Relaxed structures: Pnma La2TiO5(001) on F-43m ScPtSb(110)

2 cells of La2TiO5(001) on 3 of ScPtSb(110), with [010] along [1-1-2]; the film is strained by −0.2% and −1.0% in the plane and +0.7% along its normal. The learned potential PET-MAD placed the film on the substrate, for up to three pairs of terminations. DFT then relaxed up to 6 Å on each side of the interface, with the rest of the substrate held and the rest of the film rigid, and the same atoms of each slab alone.

The interface (32 La, 80 O, 30 Pt, 30 Sb, 30 Sc and 16 Ti atoms), relaxed in r2SCAN+rVV10:
218
Lattice="4.482 6.3384 0 -8.9639 6.3384 0 0 0 57.6" pbc="T T F"
Sb -6.72 6.236 6.781
Sb -2.238 6.236 6.781
Sb 2.244 6.236 6.781
Pt 0.001 1.497 7.144
Sc -2.238 3.084 7.061
Pt -4.481 7.836 7.144
Pt 0.001 7.836 7.144
Sc -6.72 9.422 7.061
Sc -2.238 9.422 7.061
Sb -4.482 3.183 9.213
Sb 0 3.183 9.213
Pt -2.244 4.739 9.21
Pt 2.238 4.739 9.21
Sc -4.481 6.318 9.194
Sc 0.001 6.318 9.194
Sb -4.482 9.521 9.213
Pt -2.244 11.078 9.21
Sc -4.481 12.657 9.194
Pt 0 1.585 11.445
Sc -2.241 3.169 11.445
Sc 2.241 3.169 11.445
Sb -6.723 6.338 11.445
Sb -2.241 6.338 11.445
Sb 2.241 6.338 11.445
Pt -4.482 7.923 11.445
Pt 0 7.923 11.445
Sc -2.241 9.508 11.445
Sc 0 0 13.686
Sb -4.482 3.169 13.686
Sb 0 3.169 13.686
Pt -6.723 4.754 13.686
Pt -2.241 4.754 13.686
Pt 2.241 4.754 13.686
Sc -4.482 6.338 13.686
Sc 0 6.338 13.686
Sb -4.482 9.508 13.686
Pt 0 1.585 15.927
Sc -2.241 3.169 15.927
Sc 2.241 3.169 15.927
Sb -6.723 6.338 15.927
Sb -2.241 6.338 15.927
Sb 2.241 6.338 15.927
Pt -4.482 7.923 15.927
Pt 0 7.923 15.927
Sc -2.241 9.508 15.927
Sc 0 0 18.168
Sb -4.482 3.169 18.168
Sb 0 3.169 18.168
Pt -6.723 4.754 18.168
Pt -2.241 4.754 18.168
Pt 2.241 4.754 18.168
Sc -4.482 6.338 18.168
Sc 0 6.338 18.168
Sb -4.482 9.508 18.168
Pt 0 1.585 20.409
Sc -2.241 3.169 20.409
Sc 2.241 3.169 20.409
Sb -6.723 6.338 20.409
Sb -2.241 6.338 20.409
Sb 2.241 6.338 20.409
Pt -4.482 7.923 20.409
Pt 0 7.923 20.409
Sc -2.241 9.508 20.409
Sb -4.479 3.172 22.646
Sb -0.012 3.161 22.619
Pt 2.228 4.746 22.632
Sb -4.467 9.491 22.644
Pt -2.226 11.078 22.641
Sc -4.483 12.627 22.617
Pt -2.235 4.764 22.651
Sc -4.472 6.322 22.666
Sc -0.008 6.34 22.675
Pt 0.014 1.496 24.753
Sc -6.705 9.425 24.808
Sc -2.252 3.174 24.895
Sb -6.725 6.333 24.89
Sb 2.231 6.406 24.877
Pt -4.465 7.875 24.863
Pt -0.018 7.944 24.873
Sc -2.236 9.492 24.905
Sb -2.211 6.323 24.956
Pt 2.284 4.658 26.818
Sb 0.052 3.097 26.884
Sb -4.503 3.287 27.148
Pt -2.257 4.664 27.106
Pt -6.633 4.866 27.13
Sb -4.405 9.489 27.116
Sc -4.477 6.4 27.284
Sc -4.441 12.49 27.339
Sc -0.008 6.659 27.431
O -1.035 5.63 28.759
O 1.1 7.211 29.093
O 3.802 6.065 29.261
O -4.528 6.734 29.296
La -1.263 1.957 29.486
La 1.379 4.891 29.587
Ti -6.133 5.263 29.84
Ti -3.89 8.529 29.898
O -2.998 10.278 29.996
O 0.768 2.816 30.146
La -2.653 5.398 30.544
O -4.861 4.368 30.737
O -2.558 7.764 30.857
La -0.181 8.284 30.976
O -6.826 6.244 31.22
O -4.999 8.998 31.206
O -2.405 3.067 31.276
O -0.392 5.826 31.367
La -4.472 11.448 31.534
O 2.164 4.679 31.998
O -0.451 1.02 32.134
La -7.266 8.541 32.101
O 1.262 7.328 32.733
Ti -1.58 2.277 32.762
Ti 0.679 5.449 32.76
O -0.214 3.605 32.945
O -3.308 5.801 32.984
O -1.134 9.019 33.069
La -5.57 5.053 33.354
La -3.362 8.2 33.382
O -3.53 10.721 33.695
O -5.747 7.53 33.773
O -1.969 2.483 34.554
O 0.272 5.652 34.554
La -2.099 4.954 34.87
La 0.142 8.123 34.87
O -4.365 4.163 35.329
O -2.124 7.332 35.329
O -6.761 5.874 35.58
Ti -6.046 7.751 35.621
O -4.52 9.043 35.58
Ti -3.805 10.92 35.621
O 1.513 2.345 36.148
O 3.754 5.514 36.148
La -0.811 1.656 36.62
La 1.43 4.825 36.62
O -0.798 4.037 36.771
O 1.443 7.206 36.771
O -5.281 7.204 37.27
O -3.04 10.374 37.27
La -5.293 4.823 37.419
La -3.052 7.992 37.419
O -2.97 5.514 37.89
O -0.729 8.683 37.89
Ti -1.564 4.585 38.421
Ti 0.677 7.754 38.421
O -2.281 2.707 38.464
O -0.04 5.876 38.464
O 0.115 1 38.71
O 2.356 4.17 38.71
La -6.584 8.124 39.168
La -4.343 11.293 39.168
O -6.453 5.654 39.483
O -4.212 8.823 39.483
O -1.309 4.399 40.282
O 0.932 7.569 40.282
La -1.176 1.929 40.593
La 1.065 5.098 40.593
O 1.084 2.712 41.053
O 3.325 5.882 41.053
Ti -6.189 5.473 41.341
O -5.482 7.347 41.3
Ti -3.948 8.642 41.341
O -3.241 10.516 41.3
O -4.786 4.532 41.855
O -2.545 7.701 41.855
La -2.461 5.226 42.349
La -0.22 8.395 42.349
O -2.474 2.844 42.499
O -0.233 6.014 42.499
O -6.954 6.01 42.997
O -4.713 9.179 42.997
La -6.943 8.393 43.143
La -4.702 11.563 43.143
O -0.303 1.365 43.628
O 1.938 4.534 43.628
Ti -1.706 2.302 44.15
Ti 0.535 5.471 44.15
O -0.996 4.176 44.19
O 1.245 7.345 44.19
O -3.399 5.875 44.443
O -1.158 9.044 44.443
La -5.658 5.098 44.902
La -3.417 8.267 44.902
O -5.79 7.567 45.215
O -3.549 10.736 45.215
O -2.003 2.51 46.009
O 0.237 5.68 46.009
La -2.132 4.981 46.33
La 0.109 8.15 46.33
O -4.398 4.205 46.751
O -2.157 7.374 46.751
O -6.842 5.936 46.999
Ti -6.14 7.801 47.005
O -4.601 9.105 46.999
Ti -3.899 10.97 47.005
O 1.393 2.484 47.253
O 3.634 5.653 47.253
La -0.716 1.6 48.1
La 1.526 4.769 48.1
O -0.828 4.058 48.403
O 1.413 7.228 48.403
O -5.402 7.293 48.699
O -3.161 10.462 48.699
La -5.391 4.907 48.903
La -3.15 8.076 48.903
O -2.985 5.58 49.124
O -0.744 8.75 49.124
Ti -1.687 4.662 49.84
Ti 0.554 7.831 49.84
O 0.244 0.918 49.966
O 2.485 4.087 49.966
O -2.658 2.978 50.284
O -0.417 6.147 50.284
La -6.45 8.022 50.641
La -4.209 11.191 50.641
O -6.488 5.685 50.848
O -4.247 8.854 50.848

The strained slab of Pnma La2TiO5(001) alone (32 La, 80 O and 16 Ti atoms), relaxed in r2SCAN+rVV10:
128
Lattice="4.482 6.3384 0 -8.9639 6.3384 0 0 0 35.84" pbc="T T F"
O -1.254 4.298 6.976
O 0.987 7.467 6.979
La -1.276 1.934 7.204
La 0.965 5.104 7.204
O -5.067 6.992 7.48
O -2.847 10.176 7.507
O 0.978 2.719 7.839
O 3.222 5.887 7.821
Ti -6.055 5.323 7.942
Ti -3.821 8.482 7.941
O -4.772 4.406 8.692
O -2.531 7.575 8.692
La -2.363 5.08 8.9
La -0.124 8.251 8.903
O -2.366 2.705 9.122
O -0.125 5.874 9.123
O -6.91 5.939 9.378
O -4.688 9.083 9.378
La -7.034 8.385 9.743
La -4.763 11.532 9.703
O -0.188 1.149 10.504
O 2.072 4.345 10.503
Ti -1.616 2.178 10.797
O -0.877 4.029 10.795
Ti 0.63 5.354 10.797
O 1.339 7.216 10.798
O -3.346 5.773 11.06
O -1.112 8.947 11.061
La -5.611 4.999 11.465
La -3.37 8.168 11.465
O -5.758 7.481 11.779
O -3.515 10.649 11.777
O -1.957 2.416 12.588
O 0.284 5.585 12.588
La -2.087 4.887 12.904
La 0.154 8.056 12.904
O -4.353 4.096 13.363
O -2.112 7.265 13.363
O -6.749 5.807 13.614
O -4.508 8.976 13.614
Ti -6.034 7.684 13.655
Ti -3.793 10.853 13.655
O 1.525 2.278 14.182
O 3.766 5.447 14.182
La -0.799 1.589 14.654
La 1.442 4.758 14.654
O -0.786 3.969 14.805
O 1.454 7.139 14.805
O -5.269 7.137 15.304
O -3.029 10.307 15.304
La -5.281 4.756 15.453
La -3.04 7.925 15.453
O -2.958 5.447 15.924
O -0.717 8.616 15.924
O -2.27 2.64 16.498
Ti -1.552 4.518 16.455
O -0.029 5.809 16.498
Ti 0.689 7.687 16.455
O 0.127 0.933 16.744
O 2.368 4.103 16.744
La -6.572 8.057 17.202
La -4.331 11.226 17.202
O -6.441 5.587 17.517
O -4.2 8.756 17.517
O -1.297 4.332 18.316
O 0.943 7.502 18.316
La -1.164 1.862 18.627
La 1.077 5.031 18.627
O 1.095 2.645 19.087
O 3.336 5.815 19.087
O -5.47 7.28 19.334
O -3.229 10.449 19.334
Ti -6.177 5.406 19.375
Ti -3.936 8.575 19.375
O -4.775 4.465 19.889
O -2.534 7.634 19.889
La -2.449 5.159 20.383
La -0.208 8.328 20.383
O -2.462 2.777 20.533
O -0.221 5.947 20.533
O -6.942 5.943 21.031
O -4.701 9.112 21.031
La -6.931 8.326 21.177
La -4.69 11.496 21.177
O -0.291 1.298 21.662
O 1.95 4.467 21.662
Ti -1.695 2.235 22.183
O -0.984 4.109 22.224
Ti 0.546 5.404 22.183
O 1.257 7.278 22.224
O -3.388 5.808 22.477
O -1.147 8.977 22.477
La -5.646 5.031 22.936
La -3.406 8.2 22.936
O -5.778 7.5 23.25
O -3.537 10.669 23.25
O -1.992 2.443 24.043
O 0.249 5.613 24.043
La -2.12 4.914 24.364
La 0.121 8.083 24.364
O -4.387 4.138 24.785
O -2.146 7.307 24.785
O -6.83 5.869 25.033
Ti -6.128 7.734 25.039
O -4.589 9.038 25.033
Ti -3.887 10.903 25.039
O 1.405 2.417 25.287
O 3.645 5.586 25.287
La -0.704 1.533 26.134
La 1.537 4.702 26.134
O -0.817 3.991 26.437
O 1.424 7.161 26.437
O -5.39 7.226 26.733
O -3.149 10.395 26.733
La -5.379 4.84 26.937
La -3.138 8.009 26.937
O -2.974 5.513 27.158
O -0.733 8.683 27.158
Ti -1.675 4.595 27.874
Ti 0.566 7.764 27.874
O 0.256 0.851 28
O 2.497 4.02 28
O -2.647 2.91 28.318
O -0.406 6.08 28.318
La -6.439 7.955 28.675
La -4.198 11.124 28.675
O -6.476 5.618 28.882
O -4.235 8.787 28.882

The interface (32 La, 80 O, 30 Pt, 30 Sb, 30 Sc and 16 Ti atoms), relaxed in r2SCAN+rVV10:
218
Lattice="4.482 6.3384 0 -8.9639 6.3384 0 0 0 61.44" pbc="T T F"
Sb -6.72 6.236 6.654
Sb -2.238 6.236 6.654
Sb 2.244 6.236 6.654
Sc -2.238 3.084 6.934
Sc -6.72 9.422 6.934
Sc -2.238 9.422 6.934
Pt 0.001 1.497 7.017
Pt -4.481 7.836 7.017
Pt 0.001 7.836 7.017
Sb -4.482 3.183 9.086
Sb 0 3.183 9.086
Pt -2.244 4.739 9.083
Pt 2.238 4.739 9.083
Sc -4.481 6.318 9.067
Sc 0.001 6.318 9.067
Sb -4.482 9.521 9.086
Pt -2.244 11.078 9.083
Sc -4.481 12.657 9.067
Pt 0 1.585 11.319
Sc -2.241 3.169 11.319
Sc 2.241 3.169 11.319
Sb -6.723 6.338 11.319
Sb -2.241 6.338 11.319
Sb 2.241 6.338 11.319
Pt -4.482 7.923 11.319
Pt 0 7.923 11.319
Sc -2.241 9.508 11.319
Sc 0 0 13.559
Sb -4.482 3.169 13.559
Sb 0 3.169 13.559
Pt -6.723 4.754 13.559
Pt -2.241 4.754 13.559
Pt 2.241 4.754 13.559
Sc -4.482 6.338 13.559
Sc 0 6.338 13.559
Sb -4.482 9.508 13.559
Pt 0 1.585 15.8
Sc -2.241 3.169 15.8
Sc 2.241 3.169 15.8
Sb -6.723 6.338 15.8
Sb -2.241 6.338 15.8
Sb 2.241 6.338 15.8
Pt -4.482 7.923 15.8
Pt 0 7.923 15.8
Sc -2.241 9.508 15.8
Sc 0 0 18.041
Sb -4.482 3.169 18.041
Sb 0 3.169 18.041
Pt -6.723 4.754 18.041
Pt -2.241 4.754 18.041
Pt 2.241 4.754 18.041
Sc -4.482 6.338 18.041
Sc 0 6.338 18.041
Sb -4.482 9.508 18.041
Pt 0 1.585 20.282
Sc -2.241 3.169 20.282
Sc 2.241 3.169 20.282
Sb -6.723 6.338 20.282
Sb -2.241 6.338 20.282
Sb 2.241 6.338 20.282
Pt -4.482 7.923 20.282
Pt 0 7.923 20.282
Sc -2.241 9.508 20.282
Sb 0.01 3.162 22.519
Pt -6.718 4.764 22.512
Pt -2.241 4.754 22.498
Pt 2.242 4.757 22.525
Sc -4.474 6.346 22.523
Sc -0.001 6.327 22.512
Sb -4.482 9.52 22.518
Sb -0.004 9.506 22.512
Sc -4.485 12.667 22.52
Pt 0.012 1.523 24.728
Sc -2.223 3.104 24.698
Sb -2.227 6.354 24.742
Pt -4.468 7.922 24.715
Pt -0.006 7.879 24.703
Sb 2.21 6.344 24.779
Sb -6.696 6.361 24.755
Sc -6.724 9.495 24.789
Sc -2.239 9.49 24.753
Pt -2.154 4.573 26.694
Pt 2.244 4.687 26.838
Pt -2.248 10.997 26.806
Sc -4.455 6.244 26.939
Sc -4.475 12.578 26.874
Sb 0.06 9.421 27.007
Sc -0.036 6.189 27.096
Sb 0.042 2.979 27.203
Sb -4.492 9.473 27.195
O -3.805 6.438 28.703
O -0.932 6.355 28.829
La -1.912 8.29 29.295
La -2.815 4.844 29.795
O -4.683 3.42 30.708
O -2.694 6.948 30.998
O -2.796 4.663 32.409
Ti -4.583 3.369 32.515
Ti -2.324 6.635 32.719
O -0.765 7.863 32.685
O -5.883 4.391 33.222
O -3.636 7.508 33.587
La -6.056 6.877 33.666
O -5.97 9.205 33.748
La -3.796 10.039 33.689
O -8.221 6.028 33.764
O -3.714 2.912 34.231
O -1.488 5.994 34.36
La -1.57 3.713 34.474
La 0.641 6.919 34.509
O 0.752 4.479 34.928
O -1.522 1.288 34.959
Ti -0.093 0.292 35.343
Ti 2.156 3.466 35.333
O -7.546 7.94 35.398
O -5.281 11.09 35.412
O -5.169 6.218 35.687
O -2.876 9.43 35.69
La -5.103 3.848 36.075
La -2.891 7.016 36.084
O -2.722 4.518 36.417
O -0.481 7.711 36.414
O -8.797 6.45 37.219
O -6.556 9.619 37.219
La -6.426 7.148 37.535
La -4.185 10.318 37.535
O -6.401 4.77 37.995
O -4.16 7.939 37.995
O -4.004 3.059 38.246
O -1.763 6.228 38.246
Ti -2.479 4.351 38.287
Ti -0.238 7.521 38.287
O -1.074 3.419 38.814
O 1.167 6.588 38.814
La -0.991 0.938 39.285
La 1.25 4.108 39.285
O -7.726 8.066 39.437
O -5.485 11.235 39.437
O -3.243 4.898 39.935
O -1.002 8.067 39.935
La -5.472 4.11 40.084
La -3.231 7.279 40.084
O -5.555 6.588 40.556
O -3.314 9.758 40.556
O -8.484 6.226 41.13
Ti -6.961 7.517 41.087
O -6.243 9.395 41.13
Ti -4.72 10.687 41.087
O -1.917 1.594 41.376
O 0.324 4.763 41.376
La -1.941 3.978 41.834
La 0.3 7.148 41.834
O -4.313 3.279 42.149
O -2.072 6.448 42.149
O -7.215 7.703 42.947
O -4.974 10.872 42.947
La -0.626 0.665 43.259
La 1.615 3.835 43.259
O -0.644 3.051 43.719
O 1.597 6.22 43.719
Ti -4.577 3.46 44.007
O -3.043 4.755 43.965
Ti -2.336 6.629 44.007
O -0.802 7.924 43.965
O -5.979 4.401 44.52
O -3.738 7.57 44.52
La -6.064 6.877 45.015
La -3.823 10.046 45.015
O -8.292 6.088 45.165
O -6.051 9.258 45.165
O -3.812 2.923 45.663
O -1.571 6.092 45.663
La -1.581 3.709 45.808
La 0.66 6.878 45.808
O -1.499 1.229 46.294
O 0.742 4.399 46.294
Ti -0.095 0.293 46.815
Ti 2.146 3.462 46.815
O -7.529 7.926 46.855
O -5.288 11.095 46.855
O -5.125 6.227 47.109
O -2.884 9.397 47.109
La -5.107 3.835 47.568
La -2.866 7.004 47.568
O -2.735 4.535 47.881
O -0.494 7.704 47.881
O -8.812 6.457 48.686
O -6.571 9.626 48.686
La -6.413 7.135 49.031
La -4.172 10.304 49.031
O -6.374 4.732 49.424
O -4.133 7.901 49.424
O -3.999 3.051 49.676
Ti -2.456 4.345 49.745
O -1.758 6.221 49.676
Ti -0.215 7.514 49.745
O -1.034 3.337 50.053
O 1.207 6.506 50.053
La -0.981 0.918 50.633
La 1.26 4.087 50.633
O 1.175 1.77 50.801
O 3.416 4.94 50.801
O -3.286 4.925 51.333
O -1.045 8.094 51.333
La -5.455 4.083 51.431
La -3.214 7.252 51.431
O -5.626 6.582 51.649
O -3.385 9.751 51.649
O -8.587 6.297 52.541
Ti -6.916 7.495 52.491
O -6.346 9.466 52.541
Ti -4.675 10.664 52.491
O -6.68 7.325 54.248
O -4.439 10.494 54.248
O 0.053 2.56 54.518
O 2.294 5.729 54.518
La -0.192 0.366 54.809
La 2.049 3.535 54.809

The strained slab of Pnma La2TiO5(001) alone (32 La, 80 O and 16 Ti atoms), relaxed in r2SCAN+rVV10:
128
Lattice="4.482 6.3384 0 -8.9639 6.3384 0 0 0 40.32" pbc="T T F"
O -0.623 5.481 7.317
La -0.355 7.297 8.527
La -1.77 4.385 8.754
O -3.803 3.058 9.088
O -2.548 6.641 9.069
O -0.319 5.663 10.25
Ti -4.463 3.497 10.812
O -1 8.153 10.798
O -2.882 4.724 10.917
Ti -2.283 6.645 10.911
O -5.856 4.576 11.178
O -3.657 7.558 11.692
La -6.027 6.928 11.923
La -3.736 10.054 11.895
O -8.214 6.058 11.995
O -5.953 9.275 11.979
O -3.768 2.884 12.452
La 0.614 6.837 12.527
O -1.539 6.125 12.655
La -1.548 3.778 12.778
O -1.523 1.301 13.123
O 0.733 4.516 13.267
Ti -0.099 0.31 13.565
Ti 2.168 3.499 13.583
O -7.534 7.981 13.637
O -5.258 11.117 13.659
O -5.141 6.221 13.927
O -2.835 9.465 13.899
La -2.867 7.058 14.332
La -5.068 3.834 14.374
O -2.705 4.532 14.657
O -0.439 7.722 14.66
O -8.773 6.47 15.458
O -6.532 9.639 15.458
La -6.402 7.168 15.774
La -4.161 10.338 15.774
O -6.377 4.79 16.233
O -4.136 7.959 16.233
O -3.981 3.079 16.484
Ti -2.455 4.371 16.525
O -1.74 6.248 16.484
Ti -0.214 7.541 16.525
O -1.05 3.439 17.053
O 1.191 6.608 17.053
La -0.967 0.959 17.524
La 1.274 4.128 17.524
O -7.702 8.086 17.675
O -5.462 11.255 17.675
O -3.22 4.918 18.174
O -0.979 8.087 18.174
La -5.449 4.13 18.323
La -3.208 7.299 18.323
O -5.531 6.608 18.794
O -3.29 9.778 18.794
Ti -6.937 7.537 19.326
Ti -4.696 10.707 19.326
O -8.46 6.246 19.368
O -6.219 9.415 19.368
O -1.893 1.614 19.614
O 0.348 4.783 19.614
La -1.917 3.998 20.072
La 0.324 7.168 20.072
O -4.289 3.299 20.387
O -2.048 6.468 20.387
O -7.192 7.723 21.186
O -4.95 10.892 21.186
La -0.602 0.685 21.497
La 1.639 3.855 21.497
O -0.621 3.071 21.957
O 1.621 6.24 21.957
Ti -4.553 3.48 22.245
O -3.019 4.775 22.204
Ti -2.312 6.649 22.245
O -0.778 7.944 22.204
O -5.955 4.421 22.759
O -3.714 7.59 22.759
La -6.04 6.897 23.253
La -3.799 10.066 23.253
O -8.268 6.108 23.403
O -6.027 9.278 23.403
O -3.788 2.943 23.901
O -1.547 6.112 23.901
La -1.558 3.729 24.047
La 0.684 6.898 24.047
O -1.475 1.25 24.532
O 0.766 4.419 24.532
Ti -0.071 0.313 25.054
Ti 2.17 3.482 25.054
O -7.505 7.946 25.094
O -5.264 11.115 25.094
O -5.101 6.247 25.347
O -2.861 9.417 25.347
La -5.083 3.855 25.807
La -2.842 7.024 25.807
O -2.711 4.555 26.12
O -0.47 7.724 26.12
O -8.788 6.477 26.924
O -6.547 9.646 26.924
La -6.389 7.155 27.269
La -4.148 10.324 27.269
O -6.35 4.752 27.663
O -4.109 7.921 27.663
O -3.975 3.071 27.914
O -1.734 6.24 27.914
Ti -2.432 4.365 27.983
Ti -0.191 7.534 27.983
O -1.01 3.357 28.292
O 1.231 6.526 28.292
La -0.957 0.938 28.872
La 1.284 4.107 28.872
O 1.199 1.79 29.04
O 3.44 4.96 29.04
O -3.262 4.945 29.571
O -1.021 8.114 29.571
La -5.431 4.103 29.669
La -3.19 7.272 29.669
O -5.602 6.602 29.888
O -3.361 9.771 29.888
Ti -6.892 7.515 30.73
Ti -4.651 10.684 30.73
O -8.563 6.317 30.78
O -6.322 9.486 30.78
O -6.656 7.345 32.486
O -4.415 10.514 32.486
O 0.077 2.58 32.757
O 2.318 5.75 32.757
La -0.169 0.386 33.047
La 2.072 3.555 33.047

The interface (32 La, 80 O, 30 Pt, 30 Sb, 30 Sc and 16 Ti atoms), relaxed in r2SCAN+rVV10:
218
Lattice="4.482 6.3384 0 -8.9639 6.3384 0 0 0 60.48" pbc="T T F"
Sb -6.72 6.236 6.543
Sb -2.238 6.236 6.543
Sb 2.244 6.236 6.543
Sc -2.238 3.084 6.823
Sc -6.72 9.422 6.823
Sc -2.238 9.422 6.823
Pt 0.001 1.497 6.906
Pt -4.481 7.836 6.906
Pt 0.001 7.836 6.906
Sb -4.482 3.183 8.975
Sb 0 3.183 8.975
Pt -2.244 4.739 8.972
Pt 2.238 4.739 8.972
Sc -4.481 6.318 8.956
Sc 0.001 6.318 8.956
Sb -4.482 9.521 8.975
Pt -2.244 11.078 8.972
Sc -4.481 12.657 8.956
Pt 0 1.585 11.207
Sc -2.241 3.169 11.207
Sc 2.241 3.169 11.207
Sb -6.723 6.338 11.207
Sb -2.241 6.338 11.207
Sb 2.241 6.338 11.207
Pt -4.482 7.923 11.207
Pt 0 7.923 11.207
Sc -2.241 9.508 11.207
Sc 0 0 13.448
Sb -4.482 3.169 13.448
Sb 0 3.169 13.448
Pt -6.723 4.754 13.448
Pt -2.241 4.754 13.448
Pt 2.241 4.754 13.448
Sc -4.482 6.338 13.448
Sc 0 6.338 13.448
Sb -4.482 9.508 13.448
Pt 0 1.585 15.689
Sc -2.241 3.169 15.689
Sc 2.241 3.169 15.689
Sb -6.723 6.338 15.689
Sb -2.241 6.338 15.689
Sb 2.241 6.338 15.689
Pt -4.482 7.923 15.689
Pt 0 7.923 15.689
Sc -2.241 9.508 15.689
Sc 0 0 17.93
Sb -4.482 3.169 17.93
Sb 0 3.169 17.93
Pt -6.723 4.754 17.93
Pt -2.241 4.754 17.93
Pt 2.241 4.754 17.93
Sc -4.482 6.338 17.93
Sc 0 6.338 17.93
Sb -4.482 9.508 17.93
Pt 0 1.585 20.171
Sc -2.241 3.169 20.171
Sc 2.241 3.169 20.171
Sb -6.723 6.338 20.171
Sb -2.241 6.338 20.171
Sb 2.241 6.338 20.171
Pt -4.482 7.923 20.171
Pt 0 7.923 20.171
Sc -2.241 9.508 20.171
Sb -4.478 3.171 22.417
Sb -0.006 3.16 22.408
Pt 2.237 4.742 22.382
Pt -2.237 4.758 22.415
Sc -4.473 6.325 22.407
Sc -0.003 6.34 22.41
Sb -4.477 9.495 22.41
Pt -2.238 11.089 22.405
Sc -4.488 12.655 22.386
Pt -0.017 1.518 24.597
Sb 2.219 6.316 24.595
Sb -6.731 6.356 24.627
Pt -4.458 7.861 24.626
Pt 0.012 7.915 24.626
Sc -6.702 9.448 24.624
Sc -2.238 3.15 24.678
Sb -2.201 6.345 24.685
Sc -2.249 9.489 24.665
Pt 2.303 4.584 26.642
Pt -2.263 4.648 26.741
Pt -2.302 11.059 26.691
Sc -4.49 6.255 26.777
Sc -4.554 12.549 26.753
Sc 0.141 6.287 26.886
Sb 0.012 2.996 26.97
Sb -4.462 9.34 27.1
Sb -0.089 9.462 27.076
O 1.514 6.442 28.199
La -2.254 2.104 29.415
La 1.522 4.487 30.046
O -0.682 3.539 30.34
O 2.22 6.647 30.798
O -2.877 2.722 31.666
O -6.448 9.882 31.656
Ti -1.254 3.934 32.086
O 0.248 5.354 32.06
Ti 1.103 7.088 32.256
O -2.437 5.086 32.84
La -4.63 3.986 33.043
O -0.371 7.901 33.045
La -2.743 7.428 33.328
O -0.516 3.073 33.495
O -2.417 9.807 33.544
O -4.878 6.301 33.573
La 1.856 4.124 33.692
O 2.058 6.706 33.706
La -0.094 0.781 34.415
O -5.046 11.157 34.627
O -7.064 8.337 34.691
Ti -5.727 7.148 34.978
O -4.153 8.411 34.981
Ti -3.487 10.317 34.966
O -7.069 5.713 35.083
O -3.948 3.535 35.208
O -1.732 6.665 35.29
La -1.65 4.287 35.625
La 0.544 7.428 35.624
O -1.498 1.789 35.994
O 0.646 5.001 35.971
O -5.338 6.867 36.782
O -3.097 10.036 36.782
La -5.208 4.396 37.098
La -2.967 7.565 37.098
O -2.942 5.187 37.557
O -0.701 8.356 37.557
Ti -1.261 1.599 37.849
O -0.546 3.475 37.809
Ti 0.98 4.768 37.849
O 1.695 6.644 37.809
O 0.144 0.666 38.377
O 2.385 3.835 38.377
La -6.496 7.693 38.848
La -4.255 10.863 38.848
O -6.509 5.313 38.999
O -4.268 8.482 38.999
O -2.026 2.145 39.498
O 0.215 5.314 39.498
La -2.014 4.526 39.647
La 0.227 7.695 39.647
O -4.337 3.836 40.118
O -2.096 7.005 40.118
Ti -5.743 4.765 40.65
Ti -3.502 7.934 40.65
O -5.026 6.643 40.692
O -2.785 9.812 40.692
O -7.422 8.349 40.938
O -5.181 11.518 40.938
La -0.723 1.226 41.396
La 1.518 4.395 41.396
O -0.854 3.696 41.711
O 1.387 6.865 41.711
O -5.998 4.95 42.51
O -3.757 8.119 42.51
La -6.131 7.42 42.822
La -3.89 10.59 42.822
O -8.391 6.637 43.281
O -6.15 9.806 43.281
O -1.825 2.002 43.528
O 0.416 5.171 43.528
Ti -1.118 3.876 43.57
Ti 1.123 7.045 43.57
O -2.521 4.818 44.083
O -0.28 7.987 44.083
La -4.846 4.124 44.578
La -2.605 7.293 44.578
O -4.833 6.505 44.728
O -2.592 9.674 44.728
O -0.353 3.34 45.225
O 1.888 6.509 45.225
La -0.364 0.956 45.371
La 1.877 4.125 45.371
O -7.004 7.984 45.856
O -4.763 11.154 45.856
O -6.311 5.173 46.418
Ti -5.601 7.048 46.378
O -4.07 8.342 46.418
Ti -3.36 10.217 46.378
O -3.908 3.475 46.672
O -1.667 6.644 46.672
La -1.649 4.251 47.131
La 0.592 7.421 47.131
O -1.517 1.782 47.444
O 0.724 4.952 47.444
O -5.292 6.83 48.223
O -3.051 9.999 48.223
La -5.208 4.391 48.546
La -2.967 7.56 48.546
O -2.894 5.134 49.06
O -0.653 8.303 49.06
O -0.462 3.412 49.223
O 1.779 6.581 49.223
Ti -1.181 1.552 49.272
Ti 1.06 4.721 49.272
O 0.261 0.525 49.47
O 2.502 3.694 49.47
La -6.577 7.735 50.272
La -4.336 10.905 50.272
O -6.46 5.278 50.489
O -4.219 8.447 50.489
O -2.013 2.133 50.856
O 0.228 5.302 50.856
La -1.899 4.432 51.032
La 0.342 7.602 51.032
O -4.285 3.742 51.661
O -2.044 6.912 51.661
Ti -5.685 4.732 52.078
Ti -3.444 7.901 52.078
O -4.868 6.532 52.178
O -2.627 9.701 52.178
O -7.271 8.181 52.399
O -5.03 11.35 52.399
O -6.314 5.178 53.901
O -4.073 8.347 53.901
La -6.153 7.442 53.963
La -3.912 10.611 53.963
